Relaxed structures from a DFT study of interstitial H near the interface of amorphous Al2O3 on amorphous InGaZn4O7

They can include metastable forms and reference structures, such as a clean host or a free molecule. Learned potentials proposed many of the starting structures, and made any amorphous part.

A periodic cell (Al104Ga22HIn22O310Zn88, charge -1), relaxed in HSE06:
547
Lattice="11 11 0 -11 11 0 0 0 25.5228" pbc="T T T"
Zn 3.571 4.394 0.031
Al -7.388 12.339 0.034
Al 3.616 12.351 0.022
Zn 3.568 15.393 0.029
Zn 0.554 1.342 0.172
O -2.441 7.761 0.164
Zn 0.557 12.348 0.177
O -5.484 14.883 0.166
O 5.516 14.886 0.159
O -2.44 18.763 0.161
Al -0.313 4.592 0.324
Zn 2.245 6.967 0.343
Al -0.313 15.595 0.334
Zn 2.242 17.965 0.344
Zn -0.482 7.91 0.419
Zn -5.915 8.631 0.36
Zn 5.087 8.636 0.35
Zn -0.484 18.91 0.415
Ga -4.359 11.496 0.497
Ga 6.645 11.5 0.487
O -3.999 9.728 0.565
O 7.007 9.732 0.553
In -3.427 5.828 0.656
In -3.431 16.831 0.655
O -7.805 8.832 0.763
O 3.198 8.839 0.76
O 2.997 5.615 1.42
O -4.991 7.2 1.416
O 6.006 7.21 1.409
Zn -2.38 13.291 1.417
Zn 8.621 13.294 1.409
O 2.997 16.613 1.419
O -7.04 12.849 1.693
O 3.958 12.86 1.683
O -0.562 1.555 1.821
O -0.562 12.556 1.825
O -3.226 3.981 2.054
O -0.128 4.481 2.107
O 0.866 7.603 2.093
In -3.252 8.452 2.099
In 7.748 8.457 2.092
O -4.131 12.356 2.105
O 6.871 12.361 2.094
O -3.226 14.974 2.059
O -0.131 15.486 2.117
O 0.865 18.603 2.096
In -5.278 14.192 2.257
In 5.721 14.196 2.256
Zn 4.463 6.526 2.372
Zn 4.46 17.522 2.377
O -2.341 6.588 2.547
O -2.361 17.585 2.541
Zn 1.364 5.706 2.566
Zn -8.634 8.899 2.603
Zn 2.366 8.9 2.6
Zn 1.367 16.708 2.57
Zn -0.275 10.895 2.793
Zn 10.728 10.899 2.797
O -1.463 9.362 2.937
O -1.462 20.364 2.934
O -9.316 10.68 3.042
O 1.684 10.683 3.033
Ga 3.057 11.961 3.039
Zn 0.338 2.797 3.148
Ga -7.943 11.956 3.051
Zn 0.338 13.796 3.15
O 4.874 4.875 3.298
O 4.87 15.872 3.303
Zn -0.512 7.696 3.537
Zn -0.508 18.703 3.542
In -2.058 4.825 3.632
O -7.207 7.913 3.619
O 3.793 7.915 3.615
O -4.044 9.576 3.625
O 6.956 9.584 3.618
In -2.059 15.825 3.63
O 2.18 2.447 3.792
O 4.404 11.019 3.837
Zn 6.31 11.646 3.848
O 2.183 13.45 3.786
O -6.599 11.013 3.853
Zn -4.697 11.642 3.856
O 1.961 5.46 4.442
Zn -5.706 8.93 4.44
Zn 5.292 8.936 4.431
O -5.453 13.545 4.356
O 5.561 13.544 4.353
O 1.964 16.462 4.442
In 3.444 3.856 4.624
Ga -2.363 10.004 4.582
Ga 8.637 10.005 4.577
In 3.439 14.857 4.636
O -0.785 3.4 4.678
O -0.788 14.393 4.682
Zn -5.239 5.705 4.83
O -0.729 11.154 4.779
O 10.271 11.155 4.783
Zn -5.242 16.709 4.829
O 0.916 8.372 4.867
O 0.915 19.371 4.875
O -1.035 6.299 5.021
O -1.035 17.294 5.006
Zn 2.606 7.315 5.074
Zn 2.606 18.317 5.081
Zn -10 10.311 5.224
Zn 1.004 10.313 5.209
O -3.415 5.013 5.278
O -3.418 16.014 5.277
O -3.331 11.415 5.351
O 7.671 11.415 5.353
O 6.343 7.363 5.548
O -4.659 7.357 5.557
In 0.39 4.827 5.737
Zn -6.748 11.448 5.742
Zn 4.255 11.463 5.723
In 0.39 15.825 5.73
O -2.075 19.613 5.743
O -2.078 8.618 5.759
Ga -2.882 6.858 5.904
Zn -1.582 12.535 5.934
Ga -2.882 17.857 5.893
Zn 9.421 12.524 5.951
O -6.362 15.634 6.079
O 4.647 15.63 6.084
O -5.894 9.733 6.197
O 5.09 9.737 6.188
O -8.599 11.212 6.22
O 2.404 11.216 6.205
In -4.556 14.209 6.181
In 6.453 14.21 6.183
In -0.268 7.926 6.599
In -0.275 18.922 6.604
O 1.797 3.581 6.687
O 1.813 14.576 6.665
O 3.239 7.73 6.847
Zn -4.363 10.805 6.919
Zn 6.629 10.802 6.91
O 3.238 18.729 6.854
O -5.634 12.45 7.024
O 5.369 12.454 7.008
Zn 1.519 12.654 7.041
Zn 1.521 1.655 7.051
O -2.815 13.447 7.14
O 8.194 13.451 7.149
Zn -5.69 8.128 7.235
Zn 5.322 8.132 7.227
O 0.559 6.154 7.426
O 0.564 17.148 7.412
O 0.728 9.466 7.483
Zn -8.262 9.576 7.484
Zn 2.76 9.586 7.456
O 0.713 20.47 7.484
O -0.298 1.462 7.612
O -0.299 12.461 7.598
O -2.262 6.919 7.724
O -2.249 17.918 7.709
Zn 4.686 5.111 7.966
Zn 4.7 16.119 7.97
Zn 2.326 6.785 8.239
O -4.743 15.039 8.183
O 6.273 15.05 8.185
Zn 2.323 17.781 8.247
O 6.765 9.639 8.444
Ga 1.975 3.828 8.541
O -5.388 6.76 8.538
O 5.6 6.752 8.522
O -4.228 9.669 8.47
Zn -1.294 13.852 8.549
Ga 1.983 14.829 8.521
Zn -1.279 2.856 8.565
Zn -6.766 12.165 8.589
Zn 4.249 12.185 8.577
Zn 0.041 10.825 8.66
Zn 0.043 21.824 8.681
Zn -3.673 5.634 8.84
Zn -4.006 13.365 8.806
Zn 7.02 13.385 8.817
Zn -3.685 16.622 8.83
O -7.183 10.291 8.938
O 3.842 10.3 8.919
O -8.444 13.111 8.901
O 2.566 13.114 8.891
Zn -0.732 5.717 8.981
Zn -0.733 16.704 8.963
O 3.12 5.122 9.111
In -2.668 8.524 9.14
In 8.336 8.513 9.132
O 3.129 16.115 9.104
O -2.204 15.463 9.338
O -2.195 4.469 9.352
O 0.408 14.997 9.413
O 0.413 4.009 9.455
O -1.486 10.125 9.715
O 9.5 10.122 9.697
O 2.368 7.736 9.862
O -5.314 12.401 9.937
O 5.701 12.415 9.921
O 2.355 18.735 9.86
Zn -5.295 10.248 10.12
Zn 5.714 10.246 10.088
O -2.437 13.037 10.07
O 8.586 13.046 10.095
O -0.533 7.128 10.282
O -9.841 10.962 10.29
O 1.191 10.961 10.258
O -0.525 18.097 10.274
O -3.446 7.098 10.414
Zn -5.459 7.28 10.403
Zn 5.532 7.272 10.385
O -3.46 18.076 10.383
In -8.165 9.6 10.724
In 2.863 9.61 10.692
Ga -2.423 11.377 10.841
Ga 8.586 11.365 10.824
In -8.857 12.683 10.993
In 2.165 12.687 10.984
Ga -2.55 3.682 11.129
Ga 1.105 7.264 11.078
Ga -2.571 14.663 11.113
Ga 1.101 18.271 11.101
Zn 3.476 5.104 11.231
O -6.23 8.842 11.241
O 4.778 8.841 11.232
Zn 3.497 16.099 11.227
O -4.394 14.885 11.341
Zn 0.423 4.393 11.429
Zn -0.195 9.982 11.424
O -3.814 10.401 11.399
O 7.167 10.426 11.379
Ga -5.603 13.468 11.396
Ga 5.43 13.467 11.396
O 6.63 14.89 11.362
Zn 0.432 15.395 11.381
O -7.302 14.183 11.474
O 3.73 14.175 11.483
Zn -0.212 20.925 11.48
Zn -2.007 6.972 11.74
Zn -2.012 17.922 11.699
O -7.489 11.323 11.805
O 3.508 11.31 11.816
O -1.38 15.9 11.842
O -1.385 4.947 11.861
O -6.03 6.14 11.947
O 4.948 6.146 11.937
O 1.746 16.754 12.036
O 1.724 5.775 12.069
O 1.217 8.812 12.055
O 1.224 19.8 12.083
O 0.73 2.64 12.184
O -1.181 11.448 12.17
O 9.788 11.41 12.193
O 0.758 13.656 12.155
O -1.61 19.663 12.54
O -1.574 8.664 12.669
Zn -4.511 5.295 12.79
Zn -4.535 16.282 12.76
O -2.509 2.653 12.911
O -2.557 13.601 12.874
Zn -6.246 7.858 12.984
Zn 4.756 7.86 12.977
Zn 7.759 9.612 13.024
Ga -0.804 1.946 13.14
Zn -3.233 9.606 13.059
O 5.659 12.629 13.131
Ga -0.799 12.999 13.142
O -5.386 12.665 13.153
Al -6.894 11.547 13.419
Al 4.148 11.534 13.415
O -2.994 17.216 13.546
O -2.986 6.254 13.621
Zn 0.04 8.578 13.714
Zn -1.317 5.307 13.82
Zn -1.298 16.288 13.803
O 3.043 7.553 13.896
O 3.042 18.537 13.877
Zn -0.232 19.532 13.895
Al 2.053 6.087 14.046
Al 2.055 17.072 14.006
O 6.351 8.331 14.108
O -4.648 8.353 14.103
Ga -3.875 13.434 14.132
Ga 7.141 13.41 14.13
Zn 1.592 13.677 14.149
Zn -6.673 14.248 14.101
Zn 4.335 14.254 14.086
Zn 1.544 2.702 14.196
O 2.749 15.425 14.226
O 0.286 17.601 14.22
O 2.776 4.46 14.258
O 0.277 6.679 14.282
O -6.783 10.006 14.333
O 4.255 9.995 14.343
O -7.843 12.678 14.255
O 3.217 12.662 14.276
O 6.211 15.059 14.345
O -0.405 3.788 14.414
O 0.233 12.226 14.401
O -0.505 14.668 14.364
O -4.78 15.094 14.359
O 0.129 1.27 14.508
O 7.239 10.641 14.632
O -3.789 10.666 14.635
O 1.255 9.636 14.848
O 1.194 20.637 14.804
Al -8.183 8.939 14.914
Al -3.352 18.343 14.879
Al -3.436 7.335 14.979
Al 2.877 8.944 14.954
Al -5.223 9.781 15.259
Al 5.815 9.769 15.272
O -1.794 19.006 15.384
Al -10.663 10.977 15.61
Al 0.378 11.007 15.566
O -3.211 12.923 15.799
O 7.822 12.879 15.777
O -1.994 7.874 15.852
O 1.919 6.051 16.033
O -1.285 10.459 15.975
Al -2.881 11.213 16.014
Al 8.157 11.166 16.021
O 4.373 16.678 16.009
O 1.903 17.017 16.006
Al -0.212 3.795 16.132
O 4.442 5.716 16.051
Al 0.271 6.715 16.102
O 9.716 10.393 16.084
O -6.409 14.238 16.149
Al -0.266 14.757 16.082
Al 2.984 15.43 16.144
Al -5.004 15.838 16.065
Al 5.92 15.776 16.06
Al 0.263 17.665 16.059
Al 3.045 4.43 16.163
O -4.183 6.379 16.225
O 4.598 14.24 16.155
O 1.487 14.269 16.243
O 1.526 3.291 16.276
O -3.987 17.458 16.267
O -0.891 16.399 16.484
O -0.849 5.451 16.619
O -7.81 8.446 16.559
O 3.187 8.451 16.605
O -5.667 11.176 16.561
O 5.318 11.176 16.564
O -4.675 8.898 16.7
O 6.393 8.933 16.733
O -3.574 4.162 16.974
Al -1.276 8.989 16.969
O -3.554 15.242 16.996
O 0.388 19.193 16.985
Al -1.317 19.779 16.979
O 0.332 8.223 17.063
O 0.933 11.543 17.061
O -10.031 11.557 17.058
Al -6.143 12.795 17.122
Al 4.835 12.793 17.124
O -1.122 13.851 17.249
O -1.138 2.902 17.256
Al 3.469 6.518 17.391
Al 3.496 17.492 17.377
Al 1.643 2.023 17.538
Al 1.605 13.023 17.528
Al 7.969 13.529 17.53
Al -3.015 13.636 17.539
Al -2.471 16.617 17.541
Al -2.423 5.368 17.551
O -3.273 10.992 17.745
H -1.785 18.302 17.673
Al -4.585 7.452 17.783
Al 1.919 8.689 17.837
O 7.71 11.076 17.757
Al 1.93 19.667 17.794
O 3.103 4.733 17.943
Al 6.374 7.515 17.861
O 3.275 12.559 17.945
O 3.081 15.721 17.93
Al -4.927 10.236 17.974
Al 6.078 10.295 17.993
O -7.695 12.551 17.958
O -4.827 13.376 18.209
O 6.165 13.368 18.206
O -5.988 6.567 18.426
O 4.927 6.664 18.455
O -3.222 6.596 18.559
O 2.354 7.204 18.61
O 2.421 18.212 18.607
O -1.505 9.456 18.673
O -1.479 20.504 18.668
O -8.789 10.029 18.841
O -3.541 17.472 18.768
O 1.101 2.959 18.93
O 2.219 10.056 18.862
O 1.093 13.962 18.928
Al -0.791 3.09 19.108
O -1.817 4.596 19.111
O -5.008 8.818 19.084
O 5.971 8.884 19.104
O -2.222 12.934 19.093
O 8.805 12.92 19.098
Al -0.808 14.125 19.088
O -1.825 15.636 19.06
Al -2.072 11.168 19.233
Al 8.954 11.154 19.232
Al -7.681 11.337 19.247
O -5.917 11.125 19.315
O 5.078 11.186 19.329
Al 3.318 11.377 19.262
Al 2.525 4.199 19.494
Al 2.512 15.194 19.482
Al -5.294 14.074 19.74
Al 5.737 14.106 19.727
Al 5.219 5.945 20.049
Al -1.021 19.489 20.015
O -4.552 4.701 20.054
O 1.144 5.3 20.075
Al -2.824 5.641 20.148
Al -5.815 5.939 20.064
Al -1.001 8.53 20.068
O -7.085 14.085 20.126
O 3.94 14.107 20.111
O 1.14 16.305 20.064
O 0.712 19.402 20.149
O 0.722 8.431 20.169
O -4.605 15.629 20.157
Al -2.862 16.579 20.178
Al 2.026 6.968 20.329
O -0.332 11.27 20.27
O 10.69 11.28 20.283
Al 2.014 17.976 20.314
Al -9.836 10.141 20.414
Al 1.174 10.163 20.434
O -1.722 18 20.44
O -1.687 7.026 20.462
O 3.585 5.581 20.631
Al -5.959 8.639 20.564
Al 5.027 8.648 20.578
O -3.243 10.822 20.562
O 7.76 10.835 20.557
O 3.572 16.577 20.631
Al -4.904 11.328 20.84
O -8.549 11.405 20.791
O 2.434 11.445 20.8
Al 6.106 11.357 20.859
O -0.48 14.054 20.934
O -0.466 3.046 20.95
O -7.687 8.332 20.969
O 3.3 8.34 20.978
O -5.148 7.155 21.187
O 5.832 7.171 21.202
O -5.125 13.035 21.159
O 5.904 13.081 21.158
Al 0.575 4.372 21.425
Al 0.572 15.374 21.415
O -1.483 20.183 21.625
Al -0.252 1.445 21.671
O -1.482 9.203 21.654
O -5.701 9.982 21.659
O 5.284 10.005 21.653
Al -0.267 12.452 21.66
Al 4.254 13.637 21.849
Al -6.757 13.62 21.861
O -2.625 5.559 22.019
O 2.185 14.77 22.04
O -2.619 16.541 22.033
O 2.183 3.765 22.052
O 1.836 6.636 22.135
O 1.835 17.638 22.127
Al -1.976 7.308 22.186
Al -2.594 10.502 22.23
Al 8.42 10.497 22.209
Al -1.981 18.303 22.162
O -10.046 10.059 22.36
O 0.944 10.092 22.371
Al 3.288 5.335 22.497
O -1.769 12.143 22.528
O 9.239 12.14 22.528
Al 3.28 16.34 22.495
Al -8.657 11.309 22.576
Al 2.338 11.337 22.587
Al -8.027 8.066 22.734
Al 2.976 8.066 22.743
O -7.056 12.143 22.795
O 3.95 12.16 22.782
O -6.3 15.066 22.837
O 4.709 15.084 22.822
O 1.069 1.615 22.935
O 1.053 12.637 22.931
O -0.216 4.828 22.96
O -3.371 7.938 23.006
O 7.631 7.921 23.007
O -4.16 11.316 23.013
O 6.839 11.326 22.991
O -0.205 15.807 22.966
Al -5.028 7.218 23.075
Al 5.97 7.215 23.075
O -6.79 6.828 23.155
O 4.205 6.825 23.171
Al -2.045 4.594 23.334
O -0.565 7.5 23.266
Al -2.038 15.584 23.347
O -0.57 18.484 23.252
Al -0.387 20.297 23.346
Al -0.388 9.316 23.366
Al -5.934 10.566 23.382
Al 5.065 10.571 23.375
O -3.444 14.382 23.409
O 7.557 14.388 23.397
O -7.741 9.838 23.48
O 3.255 9.849 23.479
Al 7.897 12.665 23.539
Al 0.817 6.36 23.644
Al -3.107 12.662 23.552
Al 0.817 17.36 23.64
Al 1.645 3.27 23.77
Al 1.633 14.283 23.763
O 8.966 9.944 23.874
O -2.036 9.952 23.896
Al -4.961 15.216 24.001
Al 6.042 15.221 23.997
O 2.278 5.095 24.087
O -5.247 8.865 24.084
O 5.753 8.872 24.073
O 2.278 16.099 24.082
O -4.466 5.882 24.21
O 1.931 7.873 24.208
O -4.474 16.878 24.216
O 1.933 18.865 24.204
Al -3.304 8.894 24.545
Al 7.701 8.89 24.533
O -8.004 13.735 24.781
O 2.997 13.742 24.762
Al -8.887 9.565 24.988
Al 2.116 9.573 24.989
O 0.379 3.167 25.083
O -1.926 4.752 25.116
O 0.296 9.539 25.079
O -5.957 11.405 25.084
O 5.046 11.414 25.074
O 0.387 14.174 25.098
O -1.924 15.749 25.125
O 0.293 20.53 25.065
O -2.986 12.474 25.275
O 8.015 12.479 25.263
O 0.344 6.159 25.414
O 0.344 17.159 25.414
O -8.831 11.311 25.497
O 2.172 11.323 25.485
